Relaxed surfaces of Ru3Ir (P63/mmc)

Miller indices refer to the conventional cell with roughly a = 5.4 Å, c = 4.3 Å. A slab's termination, or an adsorbate's site, needn't be the most stable one. Unless it was free, the lattice is the bulk crystal's, which may come from another functional.

A (0001) slab (4 Ir and 12 Ru atoms), relaxed in RPBE:
16
Lattice="5.4859 0 0 -2.743 4.751 0 0 0 20.9206" pbc="T T F"
Ru 1.331 0.768 7.268
Ru 4.155 0.768 7.268
Ir 0 3.167 7.268
Ru 2.743 3.214 7.268
Ru 0 1.582 9.376
Ir 2.743 1.584 9.37
Ru -1.373 3.96 9.376
Ru 1.373 3.96 9.376
Ru 1.37 0.791 11.544
Ru 4.116 0.791 11.544
Ru 2.743 3.169 11.544
Ir 0 3.167 11.55
Ru 0 1.537 13.652
Ir 2.743 1.584 13.653
Ru -1.412 3.983 13.652
Ru 1.412 3.983 13.652

A (0001) slab with H2O added as an adsorbate (2 H, 4 Ir, 1 O and 12 Ru atoms), relaxed in RPBE with the first 8 atoms held:
19
Lattice="5.4859 0 0 -2.743 4.751 0 0 0 20.9206" pbc="T T F"
Ru 1.331 0.768 6.018
Ru 4.155 0.768 6.018
Ir 0 3.167 6.018
Ru 2.743 3.214 6.018
Ru 0 1.582 8.126
Ir 2.743 1.584 8.12
Ru -1.373 3.96 8.126
Ru 1.373 3.96 8.126
Ru 1.377 0.788 10.308
Ru 4.109 0.788 10.308
Ir 0 3.176 10.314
Ru 2.743 3.171 10.283
Ru 0 1.585 12.441
Ir 2.743 1.588 12.4
Ru -1.411 3.975 12.387
Ru 1.411 3.975 12.387
O 0 1.533 14.863
H 0.772 0.943 14.967
H 4.714 0.943 14.967

A (0001) slab with H2O added as an adsorbate (2 H, 4 Ir, 1 O and 12 Ru atoms), relaxed in RPBE with the first 8 atoms held:
19
Lattice="5.4859 0 0 -2.743 4.751 0 0 0 20.9206" pbc="T T F"
Ru 1.331 0.768 6.018
Ru 4.155 0.768 6.018
Ir 0 3.167 6.018
Ru 2.743 3.214 6.018
Ru 0 1.582 8.126
Ir 2.743 1.584 8.12
Ru -1.373 3.96 8.126
Ru 1.373 3.96 8.126
Ru 1.368 0.79 10.311
Ru 4.118 0.79 10.311
Ir 0 3.168 10.3
Ru 2.743 3.172 10.306
Ru 0 1.542 12.396
Ir 2.743 1.591 12.428
Ru -1.407 3.98 12.396
Ru 1.407 3.98 12.396
O 2.743 1.508 15.148
H 1.977 0.904 15.15
H 3.509 0.904 15.15

A (0001) slab with NH3 added as an adsorbate (3 H, 4 Ir, 1 N and 12 Ru atoms), relaxed in RPBE with the first 8 atoms held:
20
Lattice="5.4859 0 0 -2.743 4.751 0 0 0 20.9206" pbc="T T F"
Ru 1.331 0.768 6.018
Ru 4.155 0.768 6.018
Ir 0 3.167 6.018
Ru 2.743 3.214 6.018
Ru 0 1.582 8.126
Ir 2.743 1.584 8.12
Ru -1.373 3.96 8.126
Ru 1.373 3.96 8.126
Ru 1.369 0.791 10.276
Ru 4.116 0.8 10.306
Ir -0.006 3.164 10.316
Ru 2.751 3.165 10.305
Ru 0.007 1.536 12.383
Ir 2.737 1.58 12.394
Ru -1.41 3.991 12.383
Ru 1.376 3.962 12.468
N 1.362 3.949 14.714
H 0.503 3.501 15.04
H 4.141 0.159 15.059
H 2.171 3.425 15.052

A (0001) slab with NH3 added as an adsorbate (3 H, 4 Ir, 1 N and 12 Ru atoms), relaxed in RPBE with the first 8 atoms held:
20
Lattice="5.4859 0 0 -2.743 4.751 0 0 0 20.9206" pbc="T T F"
Ru 1.331 0.768 6.018
Ru 4.155 0.768 6.018
Ir 0 3.167 6.018
Ru 2.743 3.214 6.018
Ru 0 1.582 8.126
Ir 2.743 1.584 8.12
Ru -1.373 3.96 8.126
Ru 1.373 3.96 8.126
Ru 1.364 0.789 10.313
Ru 4.118 0.79 10.314
Ir -0.001 3.168 10.291
Ru 2.742 3.175 10.314
Ru -0.002 1.546 12.391
Ru -1.407 3.979 12.39
Ru 1.403 3.98 12.39
Ir 2.741 1.585 12.466
N 2.743 1.584 14.691
H 1.911 1.089 15.024
H 3.587 1.111 15.026
H 2.73 2.551 15.025
